Relaxed structures from a DFT study of a free-standing (100) film of 6 cation layers cut from monoclinic (P21/c) ZrO2; with 1 × (O replaced by 2 F) on each face per 28 Å² cell

They can include metastable forms, forms that only their symmetry keeps from distorting, and reference structures, such as a clean host or a free molecule. Many lattices were held, and may come from another functional. Learned potentials proposed many of the starting structures, and made any amorphous part.

A film (4 F, 22 O and 12 Zr atoms), relaxed in r2SCAN+rVV10:
38
Lattice="5.2336 0 0 0 5.2913 0 0 0 29.7" pbc="T T F"
F 3.455 0.739 7.023
F 0.796 1.345 7.578
O 1.446 3.991 7.632
Zr 2.361 0.242 8.505
Zr 0.245 2.979 8.758
O 3.897 4.223 9.419
O 3.876 1.58 9.563
O 1.348 1.656 9.983
O 1.207 4.275 10.16
Zr 4.98 0.343 10.918
Zr 2.823 2.955 10.916
O 3.44 4.758 11.927
O 4.416 2.144 11.957
O 0.822 0.283 12.694
O 1.806 2.899 12.699
Zr 0.218 2.082 13.729
Zr 2.39 4.726 13.712
O 3.874 0.729 14.574
O 3.963 3.372 14.594
O 1.35 0.849 15.125
O 1.26 3.497 15.105
Zr 2.833 2.142 15.987
Zr 5.005 4.787 15.97
O 4.402 1.296 17.005
O 3.417 3.971 17
O 0.807 4.726 17.744
O 1.784 2.112 17.771
Zr 0.244 1.237 18.781
Zr 2.401 3.917 18.784
O 4.016 2.595 19.54
O 3.877 5.215 19.714
O 1.348 0.001 20.139
O 1.327 2.651 20.276
Zr 4.979 3.894 20.939
Zr 2.865 1.343 21.194
F 4.421 0.233 22.123
O 3.782 2.882 22.068
F 1.759 0.876 22.677

A film (4 F, 22 O and 12 Zr atoms), relaxed in r2SCAN+rVV10:
38
Lattice="5.2336 0 0 0 5.2913 0 0 0 29.6" pbc="T T F"
F 3.667 5.25 7.01
F 1.064 4.332 7.39
O 1.313 1.713 7.497
Zr 2.404 0.371 8.393
Zr 0.301 2.903 8.676
O 3.938 1.609 9.353
O 4.002 4.222 9.483
O 1.355 4.341 9.876
O 1.349 1.708 10.053
Zr 5.027 0.325 10.815
Zr 2.869 3.012 10.842
O 4.4 2.108 11.85
O 3.482 4.777 11.895
O 0.845 0.29 12.593
O 1.778 2.962 12.599
Zr 0.228 2.093 13.627
Zr 2.402 4.744 13.643
O 3.888 0.744 14.503
O 3.973 3.379 14.504
O 1.356 0.87 15.028
O 1.269 3.508 15.031
Zr 2.846 2.156 15.905
Zr 5.017 4.8 15.89
O 4.409 1.304 16.931
O 3.433 3.979 16.918
O 1.793 2.126 17.69
O 0.825 4.743 17.659
Zr 0.255 1.249 18.702
Zr 2.411 3.928 18.703
O 4.025 2.607 19.462
O 3.887 5.226 19.636
O 1.357 0.01 20.059
O 1.338 2.662 20.195
Zr 4.989 3.903 20.86
Zr 2.874 1.353 21.115
F 4.42 0.235 22.049
O 3.797 2.884 21.991
F 1.757 0.888 22.59

A film (4 F, 22 O and 12 Zr atoms), relaxed in r2SCAN+rVV10:
38
Lattice="5.2336 0 0 0 5.2913 0 0 0 29.5" pbc="T T F"
F 4.19 2.616 6.993
F 1.557 1.694 7.371
O 1.314 4.366 7.481
Zr 0.22 3.026 8.375
Zr 2.325 0.269 8.658
O 3.922 4.266 9.336
O 3.857 1.587 9.466
O 1.271 1.707 9.857
O 1.278 4.366 10.037
Zr 4.991 0.377 10.826
Zr 2.832 2.982 10.798
O 3.462 4.763 11.835
O 4.377 2.142 11.878
O 0.848 0.328 12.583
O 1.779 2.949 12.574
Zr 0.224 2.112 13.626
Zr 2.398 4.75 13.611
O 3.887 0.745 14.492
O 3.971 3.399 14.488
O 1.354 0.875 15.014
O 1.271 3.529 15.009
Zr 2.842 2.162 15.875
Zr 5.015 4.815 15.891
O 4.397 1.323 16.928
O 3.466 3.944 16.92
O 1.761 2.129 17.625
O 0.845 4.797 17.666
Zr 0.218 1.288 18.704
Zr 2.376 3.892 18.676
O 3.895 5.196 19.467
O 3.894 2.563 19.64
O 1.247 2.68 20.043
O 1.31 0 20.157
Zr 4.946 4 20.842
Zr 2.843 1.236 21.125
O 3.951 5.202 22.022
F 4.159 2.584 22.13
F 1.565 1.596 22.507
